Relaxed structures from a DFT study of Ta substituting for Rh at the Σ3 (112)[1-10] symmetric tilt grain boundary in CsCl-type RhAl

They can include metastable forms and reference structures, such as a clean host or a free molecule. Learned potentials proposed many of the starting structures, and made any amorphous part.

A periodic cell (Al64Rh63Ta), relaxed in r2SCAN:
128
Lattice="11.9142 0 0 0 11.9142 0 0 0 11.9142" pbc="T T T"
Rh 3.009 0.001 0.001
Rh 5.956 0 0.001
Rh 8.902 0 0
Ta 11.913 0 0.001
Rh 2.99 2.992 0.001
Rh 5.955 2.979 0.001
Rh 8.921 2.993 0.001
Rh 11.912 3.001 0.001
Rh 2.976 5.957 0.001
Rh 5.956 5.957 0.001
Rh 8.935 5.958 0.001
Rh 11.913 5.957 0.001
Rh -0.001 8.914 -0.001
Rh 2.99 8.923 0
Rh 5.956 8.936 0.001
Rh 8.922 8.923 0
Al 1.525 1.523 1.528
Al 4.469 1.486 1.486
Al 7.443 1.486 1.486
Al 10.384 1.523 1.529
Al 1.483 4.47 1.486
Al 4.468 4.47 1.489
Al 7.443 4.471 1.489
Al 10.428 4.47 1.486
Al 1.483 7.445 1.485
Al 4.468 7.445 1.489
Al 7.443 7.445 1.489
Al 10.428 7.445 1.486
Al 1.526 10.393 1.528
Al 4.468 10.429 1.486
Al 7.443 10.429 1.486
Al 10.386 10.394 1.527
Rh 2.992 0.001 2.994
Rh 5.956 0 2.979
Rh 8.919 0 2.994
Rh 11.913 0.002 3.01
Rh 2.985 2.988 2.988
Rh 5.956 2.98 2.98
Rh 8.926 2.988 2.988
Rh 11.913 2.992 2.992
Rh 2.978 5.957 2.98
Rh 5.956 5.958 2.98
Rh 8.934 5.958 2.98
Rh 11.913 5.957 2.978
Rh 2.985 8.928 2.987
Rh 5.956 8.935 2.98
Rh 8.926 8.928 2.987
Rh 11.913 8.924 2.991
Al 1.484 1.486 4.471
Al 4.469 1.49 4.471
Al 7.443 1.49 4.471
Al 10.427 1.486 4.471
Al 1.487 4.471 4.47
Al 4.468 4.471 4.47
Al 7.443 4.471 4.47
Al 10.424 4.471 4.47
Al 1.487 7.445 4.47
Al 4.468 7.444 4.47
Al 7.443 7.444 4.47
Al 10.425 7.445 4.47
Al 1.484 10.429 4.47
Al 4.468 10.425 4.471
Al 7.443 10.425 4.471
Al 10.428 10.43 4.47
Rh 2.977 0 5.957
Rh 5.956 0 5.958
Rh 8.934 0.001 5.958
Rh 11.913 0 5.958
Rh 2.978 2.98 5.958
Rh 5.955 2.98 5.958
Rh 8.933 2.98 5.958
Rh 11.912 2.979 5.958
Rh 2.978 5.957 5.958
Rh 5.956 5.957 5.958
Rh 8.933 5.958 5.958
Rh 11.913 5.957 5.958
Rh -0.001 8.937 5.958
Rh 2.978 8.934 5.957
Rh 5.956 8.935 5.957
Rh 8.934 8.935 5.958
Al 1.484 1.486 7.445
Al 4.469 1.49 7.445
Al 7.443 1.49 7.445
Al 10.427 1.486 7.446
Al 1.487 4.47 7.446
Al 4.468 4.471 7.445
Al 7.443 4.471 7.445
Al 10.424 4.47 7.446
Al 1.487 7.444 7.445
Al 4.468 7.444 7.445
Al 7.443 7.445 7.445
Al 10.425 7.444 7.445
Al 1.485 10.429 7.445
Al 4.468 10.425 7.445
Al 7.443 10.425 7.445
Al 10.427 10.429 7.445
Rh 2.992 0.001 8.921
Rh 5.956 0.001 8.936
Rh 8.919 0 8.921
Rh 11.913 -0.001 8.905
Rh 2.985 2.987 8.928
Rh 5.956 2.98 8.935
Rh 8.926 2.987 8.929
Rh 11.913 2.991 8.924
Rh 2.978 5.957 8.935
Rh 5.956 5.957 8.935
Rh 8.933 5.958 8.935
Rh 11.913 5.958 8.937
Rh 2.985 8.927 8.928
Rh 5.955 8.935 8.935
Rh 8.926 8.928 8.928
Rh 11.913 8.923 8.924
Al 1.525 1.521 10.389
Al 4.468 1.486 10.429
Al 7.443 1.486 10.429
Al 10.386 1.522 10.388
Al 1.483 4.47 10.43
Al 4.468 4.47 10.426
Al 7.443 4.471 10.426
Al 10.428 4.47 10.43
Al 1.483 7.445 10.43
Al 4.468 7.444 10.426
Al 7.443 7.445 10.427
Al 10.428 7.445 10.43
Al 1.527 10.392 10.387
Al 4.468 10.429 10.429
Al 7.442 10.429 10.429
Al 10.386 10.393 10.388

A periodic cell (Al64Rh63Ta, net moment 1.9 μB), relaxed in r2SCAN:
128
Lattice="11.9142 0 0 0 11.9142 0 0 0 11.9142" pbc="T T T"
Rh 2.995 0.001 0.001
Rh 5.956 0 0.001
Rh 8.917 0 0
Ta 11.913 0 0.001
Rh 2.991 2.993 0.001
Rh 5.956 2.979 0.001
Rh 8.92 2.993 0.001
Rh 11.912 2.993 0.001
Rh 2.977 5.957 0.001
Rh 5.956 5.957 0.001
Rh 8.935 5.958 0.001
Rh 11.913 5.958 0.001
Rh -0.001 8.922 0
Rh 2.991 8.922 0.001
Rh 5.956 8.936 0.001
Rh 8.92 8.922 0
Al 1.532 1.532 1.534
Al 4.469 1.486 1.486
Al 7.443 1.486 1.486
Al 10.379 1.532 1.534
Al 1.484 4.471 1.486
Al 4.469 4.471 1.489
Al 7.443 4.471 1.49
Al 10.427 4.471 1.486
Al 1.484 7.444 1.486
Al 4.468 7.444 1.49
Al 7.443 7.444 1.49
Al 10.428 7.444 1.486
Al 1.532 10.383 1.534
Al 4.468 10.429 1.486
Al 7.443 10.429 1.486
Al 10.38 10.383 1.534
Rh 2.992 0.001 2.994
Rh 5.956 0 2.979
Rh 8.92 0 2.994
Rh 11.913 0.001 2.996
Rh 2.987 2.989 2.989
Rh 5.956 2.98 2.98
Rh 8.925 2.989 2.989
Rh 11.913 2.993 2.993
Rh 2.978 5.957 2.98
Rh 5.956 5.958 2.98
Rh 8.934 5.958 2.98
Rh 11.913 5.957 2.979
Rh 2.987 8.926 2.989
Rh 5.956 8.935 2.98
Rh 8.924 8.926 2.989
Rh 11.913 8.922 2.993
Al 1.484 1.486 4.471
Al 4.469 1.49 4.471
Al 7.443 1.49 4.471
Al 10.427 1.486 4.471
Al 1.487 4.471 4.471
Al 4.469 4.471 4.471
Al 7.442 4.472 4.471
Al 10.424 4.471 4.471
Al 1.487 7.444 4.471
Al 4.469 7.443 4.471
Al 7.442 7.444 4.471
Al 10.424 7.444 4.471
Al 1.484 10.429 4.471
Al 4.469 10.425 4.471
Al 7.443 10.425 4.471
Al 10.427 10.429 4.471
Rh 2.977 0 5.957
Rh 5.956 0 5.958
Rh 8.934 0.001 5.958
Rh 11.913 0 5.958
Rh 2.978 2.98 5.958
Rh 5.955 2.98 5.958
Rh 8.933 2.98 5.958
Rh 11.912 2.979 5.958
Rh 2.978 5.957 5.958
Rh 5.956 5.957 5.958
Rh 8.933 5.958 5.958
Rh 11.913 5.957 5.958
Rh 2.978 8.935 5.957
Rh 5.956 8.935 5.958
Rh 8.933 8.935 5.958
Rh 11.913 8.937 5.958
Al 1.484 1.486 7.445
Al 4.469 1.49 7.445
Al 7.443 1.49 7.445
Al 10.427 1.486 7.445
Al 1.487 4.471 7.445
Al 4.469 4.471 7.444
Al 7.442 4.472 7.444
Al 10.424 4.471 7.445
Al 1.487 7.444 7.445
Al 4.469 7.443 7.444
Al 7.442 7.444 7.444
Al 10.424 7.444 7.445
Al 1.484 10.429 7.445
Al 4.469 10.425 7.444
Al 7.442 10.425 7.445
Al 10.427 10.429 7.444
Rh 2.992 0.001 8.921
Rh 5.955 0.001 8.937
Rh 8.919 0 8.921
Rh 11.913 0 8.92
Rh 2.987 2.989 8.926
Rh 5.956 2.98 8.935
Rh 8.924 2.989 8.927
Rh 11.913 2.993 8.922
Rh 2.978 5.957 8.935
Rh 5.956 5.957 8.936
Rh 8.933 5.958 8.935
Rh 11.913 5.958 8.937
Rh 2.987 8.926 8.926
Rh 5.955 8.935 8.935
Rh 8.924 8.926 8.926
Rh 11.913 8.922 8.922
Al 1.531 1.532 10.382
Al 4.468 1.486 10.429
Al 7.443 1.486 10.429
Al 10.379 1.532 10.381
Al 1.484 4.471 10.429
Al 4.468 4.471 10.426
Al 7.443 4.471 10.426
Al 10.428 4.471 10.429
Al 1.484 7.444 10.429
Al 4.468 7.444 10.426
Al 7.443 7.444 10.426
Al 10.427 7.444 10.429
Al 1.533 10.383 10.381
Al 4.468 10.429 10.429
Al 7.442 10.429 10.429
Al 10.379 10.383 10.382

A periodic cell (Al96Rh95Ta), relaxed in r2SCAN with the first 24 atoms held:
192
Lattice="8.4246 5.159 0 -8.4246 5.159 0 0 0 29.5467" pbc="T T T"
Rh -2.107 2.631 0
Rh 2.106 2.631 0
Al -6.319 5.204 0
Al -2.106 5.204 0
Al 2.106 5.204 0
Al 6.318 5.204 0
Rh -2.106 7.79 0
Rh 2.106 7.79 0
Al 0 1.769 1.339
Al -4.212 6.928 1.339
Al 0 6.928 1.339
Al 4.212 6.928 1.339
Rh -4.213 4.329 1.374
Rh 0 4.329 1.374
Rh 4.213 4.329 1.374
Rh 0 9.488 1.374
Al 0 1.769 28.207
Rh -4.213 4.329 28.173
Rh 0 4.329 28.173
Rh 4.213 4.329 28.173
Al -4.212 6.928 28.207
Al 0 6.928 28.207
Al 4.212 6.928 28.207
Rh 0 9.488 28.173
Al -2.106 3.46 2.477
Al 2.107 3.461 2.478
Rh -6.318 6.054 2.507
Rh -2.105 6.055 2.507
Rh 2.107 6.054 2.507
Rh 6.32 6.054 2.507
Al -2.105 8.62 2.478
Al 2.107 8.62 2.478
Al 0.002 0.019 3.723
Al -4.211 5.178 3.722
Al 0.003 5.178 3.722
Al 4.214 5.178 3.723
Rh -4.211 2.592 3.772
Rh 0.001 2.592 3.771
Rh 4.213 2.593 3.771
Rh 0.002 7.752 3.771
Al -2.104 1.727 4.938
Al 2.108 1.729 4.939
Rh -6.316 4.313 4.95
Rh -2.104 4.312 4.947
Rh 2.109 4.313 4.949
Rh 6.321 4.313 4.947
Al -2.104 6.888 4.937
Al 2.11 6.888 4.939
Rh 0.004 0.862 6.17
Al -4.209 3.449 6.166
Al 0.004 3.449 6.166
Al 4.216 3.45 6.168
Rh -4.21 6.022 6.167
Rh 0.005 6.023 6.166
Rh 4.215 6.021 6.17
Al 0.003 8.609 6.168
Rh -2.102 2.58 7.376
Rh 2.111 2.584 7.378
Al -6.314 5.164 7.38
Al -2.101 5.159 7.362
Al 2.111 5.164 7.38
Al 6.323 5.162 7.377
Rh -2.102 7.744 7.372
Rh 2.111 7.743 7.378
Al 0.007 1.718 8.59
Rh -4.207 4.303 8.583
Rh 0.006 4.303 8.582
Rh 4.218 4.304 8.59
Al -4.21 6.878 8.587
Al 0.009 6.878 8.586
Al 4.217 6.877 8.59
Rh 0.006 9.463 8.59
Al -2.1 3.431 9.814
Al 2.11 3.441 9.819
Rh -6.312 6.015 9.809
Rh -2.099 6.004 9.776
Rh 2.112 6.016 9.809
Rh 6.325 6.014 9.806
Al -2.1 8.603 9.815
Al 2.116 8.6 9.819
Rh 0.01 2.575 10.984
Al -4.209 5.146 11.034
Al 0.011 5.146 11.034
Al -8.418 5.155 11.041
Al 4.22 5.155 11.041
Rh -4.212 7.735 10.982
Rh 0.015 7.736 10.982
Rh 4.217 7.734 10.985
Al -2.097 6.856 12.14
Rh -2.099 4.248 12.242
Al -2.098 1.694 12.281
Al 2.131 1.704 12.297
Rh -6.307 4.278 12.252
Rh 2.11 4.279 12.25
Rh 6.326 4.278 12.255
Al 2.097 6.863 12.297
Rh 0.026 0.858 13.396
Al -4.213 3.405 13.422
Al 0.018 3.403 13.421
Al 4.185 3.457 13.427
Rh -4.141 6.029 13.381
Rh -0.053 6.028 13.38
Rh 4.204 6.018 13.396
Al 0.041 8.613 13.428
Rh -2.097 2.457 14.773
Rh 2.087 2.566 14.773
Al -2.094 4.883 14.773
Al 6.331 5.065 14.774
Al -6.254 5.154 14.773
Al 2.06 5.154 14.773
Ta -2.101 7.488 14.773
Rh 2.145 7.726 14.773
Al -4.213 3.405 16.125
Al 0.018 3.404 16.125
Al 4.186 3.458 16.119
Al 0.041 8.614 16.118
Rh 0.026 0.859 16.151
Rh -4.141 6.03 16.165
Rh -0.053 6.029 16.167
Rh 4.204 6.018 16.15
Al 2.131 1.704 17.249
Al 2.097 6.863 17.249
Al -2.098 1.695 17.265
Rh -2.099 4.248 17.304
Rh -6.307 4.278 17.295
Rh 2.11 4.279 17.296
Rh 6.326 4.278 17.291
Al -2.098 6.857 17.406
Al -4.209 5.147 18.512
Al 0.011 5.146 18.512
Al -8.418 5.155 18.505
Al 4.22 5.155 18.505
Rh -4.207 2.576 18.562
Rh 0.01 2.576 18.562
Rh -4.213 7.735 18.565
Rh 0.015 7.736 18.565
Al -2.1 3.431 19.733
Al 2.11 3.441 19.728
Rh -6.312 6.016 19.738
Rh 2.112 6.016 19.737
Rh 6.325 6.014 19.741
Al -2.1 8.604 19.732
Al 2.116 8.601 19.727
Rh -2.1 6.004 19.77
Al 0.007 1.718 20.957
Rh -4.207 4.304 20.964
Rh 0.006 4.303 20.964
Rh 4.217 4.304 20.956
Al -4.21 6.878 20.96
Al 0.009 6.878 20.96
Al 4.217 6.877 20.956
Rh 0.006 9.463 20.956
Rh -2.102 2.58 22.17
Rh 2.111 2.584 22.169
Al -6.314 5.164 22.166
Al -2.101 5.159 22.184
Al 2.111 5.164 22.166
Al 6.323 5.162 22.169
Rh -2.101 7.744 22.175
Rh 2.111 7.743 22.169
Rh 0.004 0.862 23.376
Al -4.209 3.449 23.38
Al 0.004 3.449 23.38
Al 4.216 3.45 23.378
Rh -4.21 6.023 23.38
Rh 0.005 6.023 23.38
Rh 4.215 6.021 23.376
Al 0.003 8.61 23.378
Al -2.104 1.727 24.608
Al 2.108 1.728 24.608
Rh -6.316 4.312 24.597
Rh -2.104 4.312 24.6
Rh 2.109 4.313 24.597
Rh 6.321 4.313 24.599
Al -2.104 6.888 24.61
Al 2.11 6.888 24.608
Al 0.002 0.019 25.823
Rh -4.211 2.592 25.775
Rh 0.001 2.592 25.775
Rh 4.213 2.593 25.775
Al -4.211 5.178 25.824
Al 0.003 5.178 25.824
Al 4.215 5.178 25.823
Rh 0.002 7.752 25.775
Rh -6.318 6.054 27.039
Rh -2.105 6.054 27.04
Rh 2.107 6.054 27.039
Rh 6.319 6.054 27.04
Al -2.105 3.46 27.07
Al 2.107 3.461 27.068
Al -2.105 8.62 27.068
Al 2.107 8.62 27.068

A periodic cell (Al96Rh95Ta), relaxed in r2SCAN with the first 24 atoms held:
192
Lattice="8.4246 5.159 0 -8.4246 5.159 0 0 0 29.5467" pbc="T T T"
Rh -2.107 2.631 0
Rh 2.106 2.631 0
Al -6.319 5.204 0
Al -2.106 5.204 0
Al 2.106 5.204 0
Al 6.318 5.204 0
Rh -2.106 7.79 0
Rh 2.106 7.79 0
Al 0 1.769 1.339
Al -4.212 6.928 1.339
Al 0 6.928 1.339
Al 4.212 6.928 1.339
Rh -4.213 4.329 1.374
Rh 0 4.329 1.374
Rh 4.213 4.329 1.374
Rh 0 9.488 1.374
Al 0 1.769 28.207
Rh -4.213 4.329 28.173
Rh 0 4.329 28.173
Rh 4.213 4.329 28.173
Al -4.212 6.928 28.207
Al 0 6.928 28.207
Al 4.212 6.928 28.207
Rh 0 9.488 28.173
Al -2.105 3.459 2.478
Al 2.107 3.459 2.478
Rh -6.318 6.053 2.507
Rh -2.105 6.052 2.507
Rh 2.107 6.052 2.507
Rh 6.32 6.053 2.507
Al -2.105 8.618 2.478
Al 2.107 8.618 2.478
Al 0.002 0.016 3.723
Al -4.21 5.175 3.723
Al 0.003 5.175 3.723
Al 4.215 5.175 3.723
Rh -4.211 2.589 3.77
Rh 0.001 2.59 3.771
Rh 4.214 2.589 3.77
Rh 0.002 7.748 3.771
Al -2.103 1.724 4.939
Al 2.109 1.725 4.939
Rh -6.316 4.309 4.948
Rh -2.103 4.309 4.948
Rh 2.109 4.309 4.948
Rh 6.322 4.308 4.949
Al -2.103 6.883 4.939
Al 2.109 6.883 4.939
Rh 0.004 0.858 6.168
Al -4.208 3.442 6.161
Al 0.004 3.445 6.168
Al 4.216 3.444 6.166
Rh -4.208 6.017 6.168
Rh 0.004 6.017 6.168
Rh 4.217 6.015 6.169
Al 0.004 8.604 6.168
Rh -2.1 2.577 7.377
Rh 2.112 2.579 7.377
Al -6.314 5.157 7.375
Al -2.099 5.156 7.374
Al 2.111 5.157 7.378
Al 6.325 5.157 7.378
Rh -2.101 7.738 7.377
Rh 2.112 7.736 7.376
Al 0.004 1.709 8.587
Rh -4.206 4.29 8.575
Rh 0.005 4.296 8.589
Rh 4.219 4.292 8.589
Al -4.206 6.872 8.59
Al 0.009 6.869 8.587
Al 4.219 6.864 8.585
Rh 0.008 9.454 8.589
Al -2.099 3.432 9.826
Al 2.116 3.43 9.818
Rh -6.315 6.005 9.798
Rh -2.095 6.005 9.798
Rh 2.114 6.005 9.805
Rh 6.326 6.004 9.806
Al -2.101 8.589 9.818
Al 2.115 8.591 9.827
Rh -0.003 2.566 10.985
Al -4.203 5.131 10.975
Al -0.006 5.131 11.039
Al 4.22 5.131 11.023
Rh -4.204 7.708 11.011
Rh 0.021 7.725 10.985
Rh 4.221 7.717 10.979
Al 0.022 10.29 11.039
Al 2.068 1.723 12.248
Rh 2.097 4.266 12.245
Rh 6.344 4.264 12.245
Al -2.051 6.88 12.246
Al -2.093 1.695 12.281
Rh -6.269 4.286 12.289
Rh -2.135 4.282 12.288
Al 2.111 6.856 12.282
Rh -0.001 0.821 13.389
Al -4.202 3.25 13.416
Al 0.007 3.374 13.428
Al 4.22 3.453 13.402
Rh 4.222 5.95 13.382
Rh 0.02 5.981 13.387
Al 0.011 8.534 13.426
Ta -4.203 5.937 13.625
Rh -2.081 2.508 14.776
Rh 2.116 2.509 14.781
Al 2.107 5.101 14.773
Al 6.338 5.1 14.773
Rh -2.099 7.666 14.779
Rh 2.104 7.668 14.776
Al -6.487 5.066 14.855
Al -1.918 5.063 14.852
Al -4.204 3.421 16.074
Al 0.012 3.401 16.133
Al 4.22 3.394 16.105
Rh 4.222 5.999 16.145
Al 0.006 8.56 16.132
Rh -0.014 0.855 16.181
Rh -4.204 5.984 16.151
Rh 0.031 6.015 16.181
Al -2.12 1.716 17.27
Al 2.11 1.718 17.273
Rh -6.297 4.287 17.31
Rh -2.113 4.287 17.31
Rh 2.117 4.273 17.29
Rh 6.323 4.272 17.289
Al -2.094 6.877 17.272
Al 2.137 6.875 17.27
Al 0.011 5.154 18.518
Al 4.219 5.153 18.504
Al 0.002 10.313 18.519
Rh -4.205 2.585 18.554
Rh 0 2.584 18.564
Al -4.206 5.149 18.552
Rh -4.205 7.735 18.562
Rh 0.014 7.743 18.564
Al -2.1 3.442 19.738
Al 2.114 3.445 19.728
Rh -6.315 6.022 19.745
Rh -2.097 6.021 19.744
Rh 2.114 6.019 19.738
Rh 6.322 6.019 19.738
Al -2.101 8.604 19.727
Al 2.113 8.601 19.739
Al 0.003 1.723 20.961
Rh -4.207 4.307 20.97
Rh 0.006 4.309 20.96
Rh 4.217 4.312 20.959
Al -4.207 6.886 20.961
Al 0.008 6.882 20.961
Al 4.218 6.881 20.955
Rh 0.004 9.468 20.96
Rh -2.102 2.588 22.171
Rh 2.11 2.59 22.169
Al -6.317 5.169 22.172
Al -2.099 5.169 22.172
Al 2.112 5.168 22.169
Al 6.322 5.168 22.169
Rh -2.102 7.748 22.169
Rh 2.111 7.747 22.172
Rh 0.002 0.867 23.379
Al -4.209 3.453 23.385
Al 0.004 3.454 23.381
Al 4.216 3.454 23.379
Rh -4.209 6.026 23.379
Rh 0.005 6.026 23.379
Rh 4.216 6.027 23.378
Al 0.003 8.612 23.38
Al -2.104 1.731 24.61
Al 2.108 1.732 24.608
Rh -6.316 4.316 24.599
Rh -2.104 4.316 24.599
Rh 2.109 4.315 24.598
Rh 6.321 4.315 24.598
Al -2.104 6.891 24.608
Al 2.109 6.89 24.609
Al 0.001 0.021 25.824
Rh -4.211 2.594 25.777
Rh 0.001 2.595 25.776
Rh 4.214 2.594 25.776
Al -4.211 5.18 25.824
Al 0.002 5.18 25.824
Al 4.214 5.18 25.824
Rh 0.002 7.753 25.776
Rh -6.318 6.055 27.039
Rh -2.105 6.056 27.039
Rh 2.107 6.055 27.04
Rh 6.32 6.055 27.039
Al -2.105 3.462 27.069
Al 2.107 3.462 27.069
Al -2.106 8.621 27.069
Al 2.107 8.621 27.069

A periodic cell (Al96Rh95Ta), relaxed in r2SCAN with the first 24 atoms held:
192
Lattice="8.4246 5.159 0 -8.4246 5.159 0 0 0 29.5467" pbc="T T T"
Rh -2.107 2.631 0
Rh 2.106 2.631 0
Al -6.319 5.204 0
Al -2.106 5.204 0
Al 2.106 5.204 0
Al 6.318 5.204 0
Rh -2.106 7.79 0
Rh 2.106 7.79 0
Al 0 1.769 1.339
Al -4.212 6.928 1.339
Al 0 6.928 1.339
Al 4.212 6.928 1.339
Rh -4.213 4.329 1.374
Rh 0 4.329 1.374
Rh 4.213 4.329 1.374
Rh 0 9.488 1.374
Al 0 1.769 28.207
Rh -4.213 4.329 28.173
Rh 0 4.329 28.173
Rh 4.213 4.329 28.173
Al -4.212 6.928 28.207
Al 0 6.928 28.207
Al 4.212 6.928 28.207
Rh 0 9.488 28.173
Al -2.105 3.462 2.477
Al 2.107 3.462 2.477
Rh -6.317 6.056 2.506
Rh -2.105 6.056 2.506
Rh 2.107 6.056 2.505
Rh 6.32 6.056 2.506
Al -2.105 8.621 2.477
Al 2.108 8.621 2.476
Al 0.002 0.021 3.721
Al -4.209 5.18 3.722
Al 0.002 5.18 3.722
Al 4.215 5.18 3.721
Rh -4.211 2.595 3.769
Rh 0.003 2.594 3.769
Rh 4.214 2.594 3.769
Rh 0.003 7.752 3.768
Al -2.103 1.733 4.935
Al 2.109 1.731 4.938
Rh -6.315 4.316 4.944
Rh -2.103 4.317 4.945
Rh 2.11 4.316 4.945
Rh 6.322 4.316 4.945
Al -2.103 6.889 4.935
Al 2.11 6.89 4.937
Rh 0.005 0.867 6.164
Al -4.209 3.454 6.165
Al 0.006 3.454 6.165
Al 4.216 3.451 6.16
Rh -4.207 6.025 6.167
Rh 0.005 6.024 6.168
Rh 4.217 6.027 6.164
Al 0.006 8.61 6.159
Rh -2.1 2.594 7.367
Rh 2.112 2.586 7.373
Al -6.309 5.165 7.372
Al -2.1 5.168 7.38
Al 2.109 5.165 7.372
Al 6.324 5.173 7.374
Rh -2.1 7.744 7.369
Rh 2.112 7.746 7.372
Al 0.002 1.724 8.582
Rh -4.205 4.306 8.588
Rh 0.007 4.305 8.589
Rh 4.212 4.302 8.569
Al -4.198 6.882 8.594
Al 0 6.88 8.594
Al 4.224 6.883 8.583
Rh 0.014 9.461 8.567
Al -2.099 3.443 9.812
Al 2.121 3.434 9.822
Rh -6.294 6.019 9.794
Rh -2.099 6.014 9.81
Rh 2.099 6.018 9.795
Rh 6.325 6.024 9.792
Al -2.097 8.599 9.783
Al 2.106 8.593 9.82
Rh -4.222 2.585 10.989
Rh 0.024 2.582 10.989
Al -8.34 5.165 10.958
Al -4.212 5.157 11.042
Al 0.015 5.154 11.042
Al 4.147 5.167 10.967
Rh -4.19 7.743 11.007
Rh -0.002 7.738 11.004
Al -2.104 1.853 12.248
Al 2.11 1.686 12.298
Rh -6.31 4.257 12.264
Rh -2.098 4.301 12.256
Rh 2.111 4.255 12.264
Ta 6.334 4.385 12.349
Al -2.096 6.848 12.319
Al 2.117 6.845 12.296
Rh -0.036 0.779 13.359
Al -4.213 3.365 13.441
Al 0.013 3.358 13.441
Rh 0.024 5.948 13.416
Rh 4.252 5.948 13.366
Rh -4.219 5.952 13.415
Al 4.147 3.314 13.506
Al 0.085 8.462 13.506
Rh -2.1 2.53 14.774
Rh 2.103 2.517 14.807
Al -6.316 5.108 14.781
Al -2.096 5.102 14.784
Al 2.121 5.107 14.783
Rh -2.097 7.662 14.818
Rh 2.126 7.675 14.809
Al 6.322 5.1 14.95
Al -4.203 3.385 16.122
Al 0.005 3.384 16.122
Rh 0.015 0.821 16.153
Al 4.223 3.376 16.157
Rh -4.197 5.981 16.171
Rh 0.001 5.98 16.171
Rh 4.212 5.98 16.157
Al 0.004 8.536 16.157
Al -2.099 1.693 17.273
Al 2.117 1.69 17.275
Rh -2.099 4.248 17.298
Rh -6.309 4.259 17.302
Rh 2.111 4.258 17.303
Rh 6.325 4.258 17.338
Al -2.099 6.843 17.286
Al 2.109 6.849 17.277
Al -4.206 5.136 18.517
Al 0.006 5.136 18.517
Al 4.213 5.143 18.52
Al 0.012 10.303 18.518
Rh 0.006 2.566 18.562
Rh -4.206 7.723 18.576
Rh 0.006 7.723 18.576
Rh 4.218 7.725 18.563
Al -2.101 3.427 19.734
Al 2.11 3.43 19.734
Rh -6.313 6.005 19.744
Rh -2.101 6 19.746
Rh 2.112 6.005 19.745
Al 2.113 8.59 19.734
Rh 6.324 6.006 19.75
Al -2.101 8.584 19.753
Al 0.004 1.711 20.961
Rh -4.207 4.297 20.965
Rh 0.004 4.297 20.965
Rh 4.216 4.297 20.967
Al -4.208 6.867 20.967
Al 0.005 6.867 20.967
Al 4.217 6.87 20.962
Rh 0.006 9.456 20.966
Rh -2.102 2.579 22.175
Rh 2.109 2.577 22.173
Al -6.314 5.157 22.173
Al -2.102 5.155 22.175
Al 2.11 5.157 22.173
Al 6.322 5.158 22.175
Rh -2.102 7.735 22.178
Rh 2.111 7.736 22.173
Rh 0.003 0.858 23.381
Al -4.209 3.445 23.382
Al 0.003 3.445 23.382
Al 4.214 3.445 23.383
Rh -4.209 6.018 23.383
Rh 0.003 6.017 23.383
Rh 4.215 6.018 23.381
Al 0.004 8.604 23.383
Al -2.104 1.725 24.61
Al 2.108 1.725 24.61
Rh -6.316 4.309 24.601
Rh -2.104 4.309 24.602
Rh 2.108 4.309 24.6
Rh 6.321 4.309 24.602
Al -2.104 6.883 24.613
Al 2.109 6.884 24.61
Al 0.002 0.017 25.825
Rh -4.211 2.59 25.777
Rh 0.001 2.59 25.777
Rh 4.213 2.59 25.777
Al -4.211 5.175 25.826
Al 0.002 5.175 25.826
Al 4.214 5.176 25.825
Rh 0.002 7.749 25.777
Rh -6.318 6.053 27.04
Rh -2.105 6.053 27.041
Rh 2.107 6.053 27.04
Rh 6.319 6.054 27.041
Al -2.106 3.46 27.07
Al 2.107 3.46 27.07
Al -2.105 8.619 27.07
Al 2.107 8.619 27.07
